Relaxed structures: amorphous Ge46In15Te39

A learned potential made each cell by melting and quenching, and DFT then relaxed it at 0 K.

A cell of the glass, with its volume free (Ge45In14Te38), relaxed in r2SCAN+rVV10:
97
Lattice="14.2078 0 0 0 14.2078 0 0 0 14.2078" pbc="T T T"
Ge 8.939 8.353 0.084
Te 13.401 10.762 0.132
Ge 8.197 5.871 0.165
Te 6.574 9.849 0.16
In 7.287 14.061 0.225
Ge 10.834 2.716 0.451
Te 11.421 13.835 0.456
Te 4.272 2.776 0.799
Ge 9.361 12.242 1.091
Te 3.12 8.604 1.366
Ge 0.909 2.881 1.911
Te 4.468 12.537 1.866
Ge 7.86 1.961 2.155
Ge 0.163 11.352 2.481
Te 12.568 3.415 2.627
Te 8.429 4.625 2.569
Ge 2.562 10.86 2.61
In 6.263 8.482 2.72
Te 9.391 8.301 2.796
Te 13.36 7.339 2.93
Ge 5.436 2.059 3.043
Ge 10.571 10.739 2.965
In 11.874 0.602 3.1
Ge 2.333 4.553 3.217
Ge 1.836 7.028 3.182
Ge 1.487 0.983 3.41
Ge 6.208 5.819 3.54
Ge 3.841 0.227 3.584
Ge 12.888 9.847 3.75
Ge 14.012 13.412 3.803
Ge 7.824 13.164 4.061
Te 9.374 1.186 4.328
Ge 4.57 4.032 4.298
Ge 3.193 10.273 4.857
Te 5.796 10.142 5.021
Te 9.287 11.222 5.303
Ge 2.451 8.024 5.372
In 13.193 6.189 5.615
Ge 1.042 1.904 5.688
Te 1.359 4.552 5.783
Ge 9.447 7.825 5.774
Ge 4.097 13.762 5.918
Te 7.186 6.221 6.009
Te 10.596 5.313 6.136
Ge 0.284 12.498 6.13
Ge 13.23 10.326 6.151
Ge 6.507 13.78 6.225
Te 12.707 1.864 6.406
Ge 2.666 11.905 6.549
Te 6.989 2.145 6.721
Ge 4.599 3.245 6.767
In 4.57 7.268 6.773
Ge 3.026 1.38 7.113
Te 0.372 8.251 7.154
Ge 11.027 10.856 7.36
Ge 13.259 13.953 7.841
Te 7.07 12.008 8.187
Ge 4.666 5.156 8.345
Te 9.628 8.806 8.414
Ge 2.313 10.482 8.536
Ge 11.149 12.894 8.831
Te 4.656 9.19 8.925
In 11.027 5.001 9.04
Te 10.642 2.222 9.144
Te 13.861 5.181 9.304
Ge 8.716 13.792 9.326
Ge 2.764 0.476 9.404
Te 7.001 5.337 9.548
Ge 8.01 2.094 9.553
In 12.763 8.159 9.794
Te 0.205 1.163 9.861
Ge 2.559 12.279 10.207
Te 3.123 5.254 10.46
Ge 6.593 10.958 10.812
Te 4.711 1.439 10.877
Te 12.179 11.587 10.917
Ge 9.704 6.173 11.075
Ge 3.665 7.874 11.115
Te 1.242 8.938 11.112
In 8.625 8.727 11.255
In 0.391 12.983 11.581
In 5.62 4.099 11.732
Te 8.312 12.88 11.779
In 13.495 5.15 12.09
Te 4.26 11.659 12.076
Ge 5.991 8.046 12.364
Te 7.958 2.422 12.529
Te 11.725 7.301 12.572
Te 12.766 2.505 12.771
Ge 9.627 4.442 12.945
In 10.113 10.752 12.986
In 4.421 0.157 13.567
Ge 1.194 2.509 13.607
Te 1.413 5.685 13.832
In 0.675 8.404 13.835
Te 5.565 5.907 13.992
Te 1.446 14.045 13.986

A cell of the glass, with its volume free (Ge47In16Te40), relaxed in r2SCAN+rVV10:
103
Lattice="14.5242 0 0 0 14.5242 0 0 0 14.5242" pbc="T T T"
Ge 5.391 0.766 0.043
Te 5.129 11.757 0.004
Te 11.814 1.181 0.937
Te 7.316 8.246 0.985
Te 13.127 6.994 1.129
In 8.202 2.867 1.171
Te 1.858 14.21 1.281
Ge 10.7 6.044 1.477
Te 8.863 12.747 1.767
Te 1.562 3.906 1.975
Te 2.957 8.189 2.04
Ge 0.635 9.978 2.001
Te 12.903 12.103 1.954
In 10.58 10.373 2.245
In 14.424 1.516 2.313
In 5.199 9.893 2.48
Ge 9.475 7.946 2.58
Te 5.884 0.956 2.785
Te 5.919 5.356 2.76
Ge 1.542 12.168 2.962
Ge 11.041 13.807 3
In 4.134 3.155 3.094
Te 10.936 4.082 3.209
Ge 13.461 7.011 3.721
Te 4.034 12.128 3.926
Ge 0.987 5.547 4.013
Ge 14.355 9.242 4.225
Ge 2.965 7.004 4.438
In 7.273 3.219 4.642
Ge 10.939 11.157 4.832
Ge 11.511 6.001 4.899
Te 13.542 0.572 5.004
Ge 9.334 7.348 5.051
Te 6.53 9.197 5.086
Ge 0.338 12.815 5.102
Ge 5.139 5.962 5.332
Ge 13.254 10.997 5.505
Te 7.984 13.016 5.539
Ge 10.63 13.547 5.619
Ge 1.684 8.691 5.652
Te 4.322 3.443 5.909
Ge 3.067 10.71 5.959
Te 0.667 4.078 6.104
Te 9.829 2.163 6.292
Ge 9.955 9.446 6.274
Ge 7.58 5.988 6.47
Ge 12.752 4.866 6.709
Ge 7.42 0.821 6.911
Ge 1.937 12.62 7.014
Te 3.847 14.405 7.044
Ge 5.133 10.177 7.132
Ge 8.262 10.967 7.399
Ge 13.948 1.13 7.688
Ge 11.956 2.735 7.738
Ge 0.525 8.321 7.799
Ge 13.445 10.166 7.812
Te 3.695 6.287 8.105
Ge 11.215 9.465 8.391
Te 7.37 3.898 8.453
Ge 13.532 6.413 8.453
Te 7.719 7.732 8.527
In 5.683 12.457 8.484
In 2.142 2.009 8.762
In 12.227 13.819 8.827
Ge 4.334 8.644 8.932
Ge 1.815 11.748 9.329
Te 10.163 11.709 9.328
Ge 2.051 9.3 9.406
Te 7.607 14.328 9.434
In 5.213 1.71 9.538
Ge 11.597 7.406 9.708
Te 0.371 4.724 9.94
Te 13.83 11.645 10.023
Te 11.378 3.835 10.076
In 5.143 4.912 10.094
Ge 9.283 6.655 10.351
Ge 3.912 12.314 10.529
Ge 8.784 4.163 10.654
Ge 1.186 0.401 11.204
Ge 5.251 8.876 11.235
Te 7.412 10.332 11.333
Te 11.615 0.409 11.47
In 1.115 8.403 11.687
Te 3.817 0.081 11.779
Ge 6.845 2.669 11.916
In 3.146 4.064 11.997
Te 12.831 7.781 12.02
Te 5.916 6.647 12.339
Ge 3.93 10.679 12.417
Ge 14.002 5.288 12.452
In 8.895 7.85 12.741
In 12.406 2.922 12.935
Te 1.077 2.317 13.07
In 0.339 13.346 13.317
Te 7.892 0.731 13.384
Te 1.86 6.289 13.401
Te 1.556 10.561 13.559
Ge 9.744 12.482 13.674
Te 9.763 5.076 13.801
Te 10.79 9.939 13.804
Ge 12.142 13.522 13.805
Ge 7.674 10.783 14.008
Te 5.381 3.502 14.054

A cell of the glass, with its volume free (Ge45In14Te38), relaxed in r2SCAN+rVV10:
97
Lattice="14.1539 0 0 0 14.1539 0 0 0 14.1539" pbc="T T T"
Te 12.354 1.404 0.47
Te 11.931 9.884 0.742
Te 5.618 12.516 0.782
Ge 5.168 1.232 1.078
Ge 11.51 5.309 1.06
Ge 9.458 8.848 1.217
Te 1.479 8.956 1.308
Ge 6.413 8.665 1.545
Te 4.717 4.329 1.554
In 0.868 0.932 1.693
Ge 2.294 5.288 1.735
Te 9.394 3.88 1.831
In 10.252 12.39 2.037
Ge 2.174 11.366 2.181
Te 13.857 12.502 2.469
In 7.715 6.325 2.634
Te 8.393 0.582 2.715
In 13.159 8.402 2.89
Te 0.8 3.638 3.121
Ge 13.005 5.625 3.063
Ge 2.45 7.324 3.131
Ge 4.653 8.334 3.324
Te 7.726 10.393 3.478
Ge 5.885 0.316 3.663
Te 2.776 0.305 4.025
Ge 3.785 10.606 3.999
Te 10.354 7.318 4.056
Ge 5.816 12.019 4.338
Ge 11.223 4.768 4.613
Te 12.507 1.654 4.807
Ge 4.016 2.668 4.751
In 9.704 0.637 5.192
Te 6.534 5.185 5.187
Ge 1.075 6.925 5.265
Te 10.634 11.968 5.289
In 13.291 13.069 5.364
Ge 5.605 7.714 5.501
Te 0.034 9.408 5.537
Ge 1.706 13.159 6.034
Te 5.951 1.345 6.141
Ge 7.635 9.203 6.064
Ge 2.404 10.713 6.102
Te 2.287 3.199 6.8
Ge 8.643 4.635 6.779
Te 3.279 7.263 6.872
Te 6.381 11.534 6.913
In 10.235 6.784 7.034
Te 12.756 4.994 7.13
Ge 11.916 2.458 7.318
Ge 9.365 2.15 7.403
Ge 11.206 9.24 7.57
Ge 1.745 0.825 7.746
In 9.181 12.096 7.853
Ge 3.786 9.703 8.039
Te 12.928 12.736 8.63
Ge 13.617 1.144 8.669
In 4.296 4.127 8.79
Ge 7.895 5.111 9.108
Ge 9.685 0.201 9.217
Te 5.913 6.754 9.154
Te 13.073 8.654 9.292
Te 9.125 9.596 9.403
Te 7.045 0.065 9.71
In 6.629 2.865 9.819
Te 3.161 0.045 9.896
In 13.471 5.951 10.043
Te 2.245 5.615 10.125
Te 2.058 9.556 10.286
In 1.036 12.181 10.262
Ge 9.885 5.898 10.422
Te 5.661 11.001 10.619
Te 10.29 3.16 10.756
Ge 13.959 1.682 11.038
Ge 10.621 13.196 11.307
Ge 12.762 3.767 11.391
Ge 6.812 8.381 11.539
Ge 10.533 10.536 11.53
Ge 2.158 1.674 11.864
Ge 2.764 4.089 12.192
Ge 12.695 0.033 12.305
Ge 3.729 10.359 12.297
In 6.861 12.932 12.374
Ge 11.922 8.47 12.542
Te 8.297 6.036 12.632
Te 6.087 2.323 12.689
Te 0.205 7.248 12.659
Te 0.097 12.145 12.9
Ge 5.056 4.856 13.042
Te 4.623 8.037 13.242
Te 8.427 10.197 13.227
In 8.854 2.85 13.317
Te 9.267 14.013 13.433
Ge 12.947 3.897 13.822
Ge 1.035 4.966 13.771
Ge 10.373 7.063 13.908
Ge 2.858 0.635 14.071
Ge 3.031 12.276 14.099

A cell of the glass, with its volume free (Ge47In16Te40), relaxed in r2SCAN+rVV10:
103
Lattice="14.522 0 0 0 14.522 0 0 0 14.522" pbc="T T T"
Te 10.291 1.496 0.23
Ge 8.957 11.595 0.337
In 11.849 4.256 0.363
Te 13.398 6.876 0.518
Ge 1.964 11.46 0.459
Ge 9.478 8.054 0.851
Te 9.129 5.324 1.033
Ge 7.638 13.598 1.033
In 5.23 8.548 1.335
Te 5.774 2.023 1.483
Ge 1.716 13.706 1.451
Ge 13.847 0.11 1.582
Te 13.98 2.784 1.552
Te 13.007 10.939 1.591
In 5.077 4.689 1.805
Ge 5.546 12.685 2.029
Ge 10.481 11.146 2.273
Ge 9.112 0.491 2.435
Te 2.419 9.887 2.513
Te 2.466 4.331 2.756
Ge 3.517 13.581 3.226
Te 10.217 8.727 3.328
Te 6.754 10.671 3.339
Te 6.238 6.551 3.58
Ge 10.481 13.277 3.596
Ge 4.566 1.253 3.711
Ge 2.589 6.873 3.793
Te 12.983 13.907 3.938
Te 14.315 7.024 3.953
In 13.889 9.923 4.093
Ge 8.308 2.016 4.239
Te 10.721 5.385 4.188
In 12.473 2.511 4.375
Ge 3.242 11.447 4.527
In 8 4.635 4.697
Te 1.016 1.715 4.924
Ge 3.343 3.031 5.049
Te 6.562 0.305 5.152
Ge 5.095 9.85 5.309
Ge 1.019 11.439 5.528
In 8.972 10.456 5.733
Te 10.297 13.24 6.184
Te 2.941 5.941 6.27
In 9.856 1.615 6.42
In 1.026 13.893 6.405
Ge 13.634 7.18 6.521
Te 12.24 9.516 6.459
Ge 11.779 5.46 6.604
Ge 5.422 7.163 6.806
Te 6.942 4.747 7.492
Te 8.513 8.036 7.522
Te 6.232 11.206 7.489
Te 12.092 3.027 7.689
Ge 1.309 10.353 7.695
In 5.187 2.195 7.761
Te 3.574 13.906 7.891
In 1.461 7.731 7.963
Ge 3.603 11.258 8.319
Ge 10.402 6.435 8.371
Te 8.163 0.972 8.671
Te 2.212 3.223 8.749
Te 13.782 13.887 8.66
Te 4.118 7.237 9.289
Te 10.393 11.626 9.388
Ge 8.732 4.99 9.535
Ge 14.453 11.414 9.494
In 8.008 9.906 9.634
In 1.752 0.626 9.757
Ge 10.756 0.894 9.858
Ge 11.82 7.777 9.938
Te 14.253 6.694 10.115
In 13.989 3.379 10.394
Ge 9.138 2.681 10.527
Ge 12.382 10.198 10.461
Te 3.879 11.349 10.908
Ge 3.416 4.436 10.984
Te 5.094 2.252 11.144
Ge 9.957 13.443 11.328
Ge 8.32 6.486 11.557
In 4.787 8.66 11.593
Ge 1.297 11.688 11.585
Te 7.41 12.903 11.572
Ge 10.742 6.851 11.97
Ge 7.402 8.772 11.995
Te 11.515 4.349 12.072
Te 13.249 0.566 12.17
Ge 1.252 14.189 12.191
Ge 7.462 2.44 12.389
Ge 4.539 14.181 12.634
Te 1.441 3.796 12.811
In 0.598 6.419 12.832
Ge 12.487 10.43 13.005
Ge 7.658 4.828 13.312
Ge 10.784 12.229 13.349
Ge 0.635 10.035 13.354
Ge 6.844 0.212 13.484
Te 2.723 8.198 13.516
Te 5.246 5.724 13.731
Ge 11.46 8.275 13.865
Te 2.671 0.899 14.208
Te 4.561 11.714 14.263
Ge 12.117 14.113 14.349
Ge 7.599 9.475 14.435

A cell of the glass, with its volume free (Ge45In14Te38), relaxed in r2SCAN+rVV10:
97
Lattice="14.2409 0 0 0 14.2409 0 0 0 14.2409" pbc="T T T"
Te 5.299 3.889 0.177
Ge 10.932 9.176 0.449
Ge 7.108 13.086 0.355
Ge 5.21 6.572 0.458
Te 1.062 2.65 0.62
Te 0.191 9.321 0.603
Te 8.397 1.13 0.681
Ge 11.209 6.633 0.822
Ge 2.225 11.143 1.198
Te 2.716 6.746 1.406
Te 12.009 13.027 1.674
Te 11.027 3.061 2.04
Ge 4.324 12.879 2.058
In 13.44 1.351 2.42
Te 8.503 5.645 2.352
In 6.832 3.004 2.606
Ge 6.448 7.317 2.633
Ge 6.725 12.19 2.63
Te 13.088 6.671 2.739
Te 4.54 1.162 2.919
Ge 7.321 9.734 2.87
Te 9.947 9.239 3.016
Ge 2.232 4.662 3.372
In 14.145 9.509 3.528
Te 2.727 10.349 3.808
Ge 12.793 11.791 3.873
Ge 10.11 1.467 4.043
In 8.712 13.343 3.972
Ge 12.001 4.621 4.054
Te 4.698 4.381 4.405
Te 1.618 0.172 4.535
Ge 10.456 11.313 4.612
Ge 9.645 5.156 4.737
Ge 12.402 1.351 4.945
Ge 5.502 6.862 4.917
Ge 8.382 2.965 4.962
Ge 1.375 2.884 5.142
Ge 3.379 8.138 5.198
Te 1.47 6.363 5.348
Te 6.926 9.82 5.528
Ge 13.559 13.532 5.473
In 4.581 0.832 5.773
Ge 13.247 3.431 5.938
Ge 9.472 9.596 6.197
Ge 9.668 7.086 6.332
Te 13.948 9.468 6.522
Te 6.97 13.575 6.452
Ge 8.185 1.593 7.041
Ge 3.165 2.761 7.06
Ge 5.856 6.317 7.312
Te 3.668 9.727 7.305
Te 11.973 6.53 7.414
In 0.237 12.079 7.401
Ge 11.156 3.836 7.754
Te 10.527 0.742 7.908
Ge 8.148 6.448 8.127
Ge 5.108 4.093 8.182
Ge 1.97 7.829 8.571
Te 2.691 13.048 8.582
Ge 7.208 2.9 8.831
Te 9.467 10.297 8.77
Ge 4.479 7.631 8.897
In 12.196 9.087 8.871
Ge 2.09 1.41 8.952
Te 0.905 4.912 8.98
Ge 9.094 4.456 9.216
Te 13.74 1.218 9.64
Ge 12.855 3.766 9.63
Te 13.036 11.716 9.743
Ge 8.155 8.184 9.826
Te 6.061 11.354 10.506
In 9.844 0.537 10.69
Te 5.193 5.193 10.66
Ge 5.837 8.655 10.719
Te 7.04 1.253 10.891
In 1.489 11.608 10.867
Te 1.602 8.781 11.134
Te 3.099 1.74 11.346
In 2.484 4.576 11.342
Ge 9.4 4.86 11.648
Ge 9.531 7.365 11.71
Te 12.122 8.098 11.699
Ge 11.798 4.237 11.873
Te 10.457 12.305 11.902
Ge 4.001 11.854 12.187
In 0.307 1.303 12.451
Ge 4.088 7.864 12.565
Te 11.528 1.767 12.743
In 7.948 11.46 12.669
In 7.662 3.223 12.956
Ge 12.85 5.987 13.28
Te 0.7 12.9 13.279
In 1.204 5.374 13.659
Te 8.404 8.776 13.703
Te 4.737 13.956 13.706
Ge 12.59 11.228 13.879
Te 4.461 10.075 14.135

A cell of the glass, with its volume free (Ge47In16Te40), relaxed in r2SCAN+rVV10:
103
Lattice="14.4834 0 0 0 14.4834 0 0 0 14.4834" pbc="T T T"
Ge 7.326 0.229 0.073
Te 8.563 11.862 0.067
Ge 6.102 2.409 0.365
Ge 7.201 4.644 0.38
Te 12.55 1.437 0.482
Ge 11.816 13.218 0.504
Ge 2.59 4.267 0.566
Ge 3.864 6.378 0.84
Ge 12.859 7.447 0.893
Te 2.135 8.295 1.014
Te 13.767 11.551 1.349
In 5.097 13.293 1.39
Ge 10.772 6.214 1.489
Te 1.968 13.952 1.547
Te 8.814 7.981 1.677
Te 9.229 1.06 2.125
Te 6.022 10.355 2.096
Ge 9.95 12.998 2.148
Ge 12.639 9.396 2.411
In 14.311 5.936 2.534
Ge 6.81 4.74 2.844
Te 5.375 2.469 2.95
Te 1.826 3.855 3.101
Ge 10.328 9.579 3.242
Te 4.841 6.41 3.319
In 1.05 1.122 3.614
Te 2.53 11.362 3.793
Ge 10.384 5.645 3.892
Ge 4.491 9.1 3.938
Te 12.86 0.106 4.012
Ge 7.294 11.304 4.263
Ge 9.75 11.744 4.296
Te 6.096 13.649 4.376
Te 12.638 4.4 4.533
In 7.825 1.692 4.626
Ge 8.419 4.382 4.711
Te 1.144 7.409 4.729
Ge 13.787 9.369 4.659
Ge 10.276 7.884 5.024
Ge 6.289 9.534 5.716
Ge 0.796 11.059 5.709
Ge 11.546 1.777 5.809
In 3.914 12.732 5.987
Te 2.368 0.65 6.143
Ge 13.723 6.179 6.179
Ge 12.326 8.207 6.288
In 14.292 13.498 6.313
In 3.125 3.943 6.352
Ge 8.204 7.969 6.425
Te 9.332 0.165 6.61
Ge 7.664 5.55 6.842
Te 6.033 2.621 7.253
Ge 2.084 9.578 7.328
Ge 4.534 10.437 7.265
Te 4.251 6.634 7.523
Ge 9.222 11.636 7.473
Ge 6.875 13.265 7.65
Te 10.147 4.717 7.837
Te 13.286 1.286 7.852
Te 12.034 11.895 7.888
Te 0.399 4.744 8.012
Ge 5.008 0.433 8.44
In 8.598 2.35 8.657
Ge 1.759 7.146 8.662
In 11.996 9.18 8.719
Te 9.069 8.968 8.772
Ge 6.118 5.536 9.15
Te 1.155 10.866 9.492
Te 5.397 10.701 9.722
In 12.032 14.034 9.792
Te 8.369 12.641 9.923
Ge 1.802 13.864 9.911
In 6.565 8.03 10.17
Ge 9.606 0.458 10.281
Te 1.735 2.447 10.275
In 11.332 5.583 10.334
Te 13.284 7.543 10.55
Ge 5.543 1.474 10.661
In 3.143 9.786 11.166
Te 12.086 2.992 11.257
Ge 4.755 5.45 11.34
Te 2.534 6.986 11.436
Te 7.473 3.14 11.461
Ge 3.892 3.104 11.58
Te 14.087 13.511 11.7
Te 11.201 10.417 12.066
Te 9.304 6.314 12.178
Ge 3.009 13.569 12.176
Te 5.657 13.825 12.218
Ge 8.907 1.045 12.623
In 0.048 1.931 12.682
In 14.301 10.475 12.903
Ge 10.448 12.867 12.884
Te 6.241 8.779 13.035
Ge 10.672 2.567 13.442
Ge 0.316 7.621 13.497
In 9.153 9.044 13.489
Te 2.934 11.306 13.517
Ge 5.68 6.229 13.609
Ge 2.163 0.763 13.818
Te 0.363 4.708 13.803
Ge 3.835 2.488 13.933
Ge 9.649 4.743 14.288
